Relaxed surfaces of Gd2CoIrB4 (Pmn21)

Miller indices refer to the conventional cell with roughly a = 5.3 Å, b = 5.8 Å, c = 6.3 Å. A slab's termination, or an adsorbate's site, needn't be the most stable one. Unless it was free, the lattice is the bulk crystal's, which may come from another functional.

A (011) slab (24 B, 6 Co, 12 Gd and 6 Ir atoms), relaxed in r2SCAN+rVV10 with the first 16 atoms held:
48
Lattice="5.2989 0 0 0 8.5848 0 0 0 27.1154" pbc="T T F"
Ir 2.649 2.485 11.972
Gd 0 3.991 12.145
Gd 2.649 8.221 12.077
B 0.853 6.344 12.839
B 4.445 6.344 12.839
B 0.847 1.75 13.235
B 4.452 1.75 13.235
Co 2.649 5.111 13.573
Ir 0 8.288 13.592
B 1.796 3.101 13.964
B 3.503 3.101 13.964
B 1.802 6.977 14.237
B 3.497 6.977 14.237
Gd 2.649 0.802 14.991
Co 0 2.283 15.143
Gd 0 5.16 15.061
Gd 2.649 4.087 7.714
Gd 0 8.468 7.723
Ir 2.649 6.896 7.955
B 0.838 2.239 8.668
B 4.461 2.239 8.668
B 0.87 6.186 8.846
B 4.429 6.186 8.846
Co 2.649 1.152 9.212
Ir 0 4.216 9.297
B 1.765 7.706 9.703
B 3.534 7.706 9.703
B 1.806 2.966 9.949
B 3.493 2.966 9.949
Gd 2.649 5.367 10.74
Co 0 6.875 10.729
Gd 0 1.084 10.827
Gd 2.649 3.685 16.319
Ir 2.649 6.505 16.307
Gd 0 8.014 16.417
B 0.848 1.781 17.129
B 4.451 1.781 17.129
B 0.883 5.71 17.483
B 4.416 5.71 17.483
Co 2.649 0.64 17.813
Ir 0 3.7 18.02
B 1.784 7.262 18.338
B 3.515 7.262 18.338
B 1.826 2.466 18.449
B 3.473 2.466 18.449
Co 0 6.567 19.027
Gd 2.649 4.928 19.346
Gd 0 0.695 19.38

A (120) slab (32 B, 8 Co, 16 Gd and 8 Ir atoms), relaxed in r2SCAN+rVV10:
64
Lattice="6.2781 0 0 0 12.1078 0 0 0 25.0316" pbc="T T F"
Gd 1.053 6.146 7.742
Gd 2.063 0.133 7.838
Ir 1.909 3.474 8.017
Co 1.233 9.59 8.076
B 3.378 4.996 8.309
B 2.73 8.147 8.342
B 6.042 10.979 8.395
B 0.347 1.954 8.505
B 5.903 0.481 8.806
B 3.419 6.642 8.761
B 2.926 9.698 9.11
Gd 4.158 2.536 9.185
B 0.234 3.5 9.23
Gd 5.243 8.558 9.227
Ir 5.11 5.362 9.574
Co 4.32 11.369 9.652
Co 1.224 2.003 10.412
Ir 1.967 8.02 10.379
Gd 2.108 4.874 10.618
Gd 1.047 10.911 10.606
B 2.941 0.724 10.75
B 0.224 6.742 10.843
B 3.421 9.781 10.816
B 5.997 3.704 10.89
B 2.951 2.234 11.6
B 3.431 11.303 11.61
B 5.999 5.22 11.669
B 0.237 8.223 11.688
Gd 5.314 1.095 11.849
Gd 4.131 7.14 11.872
Co 4.282 3.928 12.211
Ir 5.15 9.99 12.196
Ir 2.011 0.58 12.834
Co 1.143 6.642 12.819
Gd 0.992 3.429 13.158
Gd 2.175 9.474 13.182
B 3.376 2.347 13.342
B 2.86 5.349 13.361
B 6.09 8.336 13.431
B 0.292 11.375 13.42
B 2.858 6.866 14.14
B 0.282 0.789 14.214
B 3.363 3.828 14.187
B 6.08 9.846 14.281
Gd 5.247 5.696 14.412
Gd 4.186 11.766 14.424
Co 4.363 8.567 14.619
Ir 5.106 2.55 14.652
Co 1.181 11.308 15.379
Ir 1.971 5.208 15.456
Gd 2.104 2.012 15.803
B 3.373 7.069 15.8
Gd 1.019 8.034 15.846
B 6.065 0.872 15.92
B 2.764 10.089 16.224
B 0.28 3.928 16.27
B 3.486 8.615 16.525
B 2.903 11.699 16.635
B 5.869 2.423 16.689
B 0.239 5.573 16.722
Co 4.372 0.98 16.954
Ir 5.048 7.096 17.013
Gd 5.202 10.437 17.192
Gd 4.192 4.424 17.288

A (101) slab (24 B, 6 Co, 12 Gd and 6 Ir atoms), relaxed in r2SCAN+rVV10 with the first 16 atoms held:
48
Lattice="5.8553 0 0 0 8.2154 0 0 0 26.7963" pbc="T T F"
Gd 1.512 0.614 11.739
Gd 4.343 4.722 11.739
B 3.707 2.115 11.897
B 2.149 6.222 11.897
Co 5.465 2.265 13.133
Co 0.39 6.373 13.133
B 3.707 1.022 13.192
B 2.149 5.13 13.192
B 5.161 0.035 13.601
B 0.694 4.143 13.601
Ir 2.571 2.898 13.667
Ir 3.284 7.006 13.667
B 0.694 3.042 14.905
B 5.161 7.15 14.905
Gd 1.418 0.437 15.057
Gd 4.438 4.545 15.057
Gd 1.567 4.076 7.842
Gd 4.286 8.183 7.841
B 2.041 1.552 8.232
B 3.813 5.662 8.233
B 1.836 0.077 8.832
B 4.015 4.188 8.834
Co 0.315 1.439 9.247
Co 5.539 5.547 9.247
Ir 3.427 2.323 9.59
B 5.341 3.367 9.58
Ir 2.428 6.43 9.591
B 0.513 7.475 9.581
B 5.216 2.333 10.943
B 0.638 6.44 10.944
Gd 1.457 3.832 11.047
Gd 4.397 7.94 11.047
Gd 4.386 1.327 15.765
Gd 1.469 5.435 15.765
B 2.211 2.814 15.903
B 3.644 6.922 15.903
Co 0.538 2.776 17.098
Co 5.317 6.883 17.097
B 2.318 1.782 17.246
B 3.538 5.89 17.246
Ir 3.27 3.701 17.643
Ir 2.585 7.809 17.644
B 0.878 1.01 17.845
B 4.978 5.117 17.845
B 5.212 3.604 18.393
B 0.642 7.712 18.392
Gd 4.448 1.113 19.018
Gd 1.407 5.219 19.018

A (112) slab (40 B, 10 Co, 20 Gd and 10 Ir atoms, net moment 2.6 μB), relaxed in r2SCAN+rVV10 with the first 31 atoms held:
80
Lattice="7.897 0 0 -0.786 10.0578 0 0 0 27.4289" pbc="T T F"
Ir 1.907 3.811 11.418
Gd 6.846 7.247 11.431
B 2.803 5.95 11.5
B 2.621 0.021 11.592
B -0.058 4.868 11.737
Co 4.052 1.777 11.983
B 0.69 9.09 12.382
B 6.872 9.609 12.595
Ir 4.213 6.931 12.943
B 0.384 3.862 13.169
B 5.429 2.787 13.4
B 5.735 8.627 13.379
Gd 1.443 1.441 13.504
Co 6.408 4.862 13.536
Gd 1.121 6.42 13.545
Gd 2.829 9.255 13.845
Ir 6.248 0.741 13.871
Gd 3.29 4.178 13.884
B 7.144 2.88 13.953
B 6.177 7.009 14.044
B 4.284 1.798 14.19
Co -0.289 8.765 14.436
B 5.032 6.02 14.834
B 3.317 6.539 15.047
Ir 0.657 3.862 15.395
B 4.725 0.792 15.621
B 2.18 5.558 15.831
B 1.088 9.775 15.852
Co 2.853 1.792 15.989
Gd 5.463 3.35 15.997
Gd 4.998 8.429 15.957
Ir 4.256 3.049 8.333
B 6.108 4.147 8.263
B 6.525 5.683 8.385
Gd 0.902 2.552 8.469
Gd 0.503 7.611 8.477
B -0.39 10.043 8.456
B 6.262 9.001 8.68
B 4.562 9.065 8.678
Gd 3.224 0.374 8.82
Co 6.362 0.786 8.937
Gd 2.841 5.368 8.882
Ir 5.373 7.152 9.078
B 6.275 2.817 9.198
B 3.374 8.06 9.322
Co -0.226 4.683 9.634
B 5.013 2.007 10.051
B 3.219 2.713 10.1
Ir 0.714 0.006 10.551
B 3.921 6.959 10.707
B 2.129 1.656 10.911
B 1.092 5.854 10.9
Gd 5.05 4.514 11.027
Co 2.001 7.904 10.992
Gd 4.615 9.543 11.195
Gd 7.196 2.248 11.443
Gd 7.209 6.148 16.246
Gd 7.62 1.077 16.358
Ir 2.009 7.735 16.437
B 2.799 9.876 16.446
B 2.691 3.898 16.529
B -0.012 8.731 16.632
Co 4.006 5.557 16.749
B 1.559 2.882 17.337
B -0.231 3.516 17.385
Ir 4.931 0.934 17.816
B 0.562 7.693 18.107
Co 6.584 8.386 18.148
B 6.392 2.672 18.248
Gd 1.836 0.285 18.474
Gd 1.562 5.294 18.513
Ir 6.381 4.792 18.614
B 5.637 6.783 18.681
B 5.626 9.844 18.673
B 4.385 5.711 18.772
B 7.329 6.705 18.809
Gd 3.507 8.137 18.899
Co 0.385 2.632 19.024
Gd 3.82 3.156 18.975
B 6.793 1.313 19.104
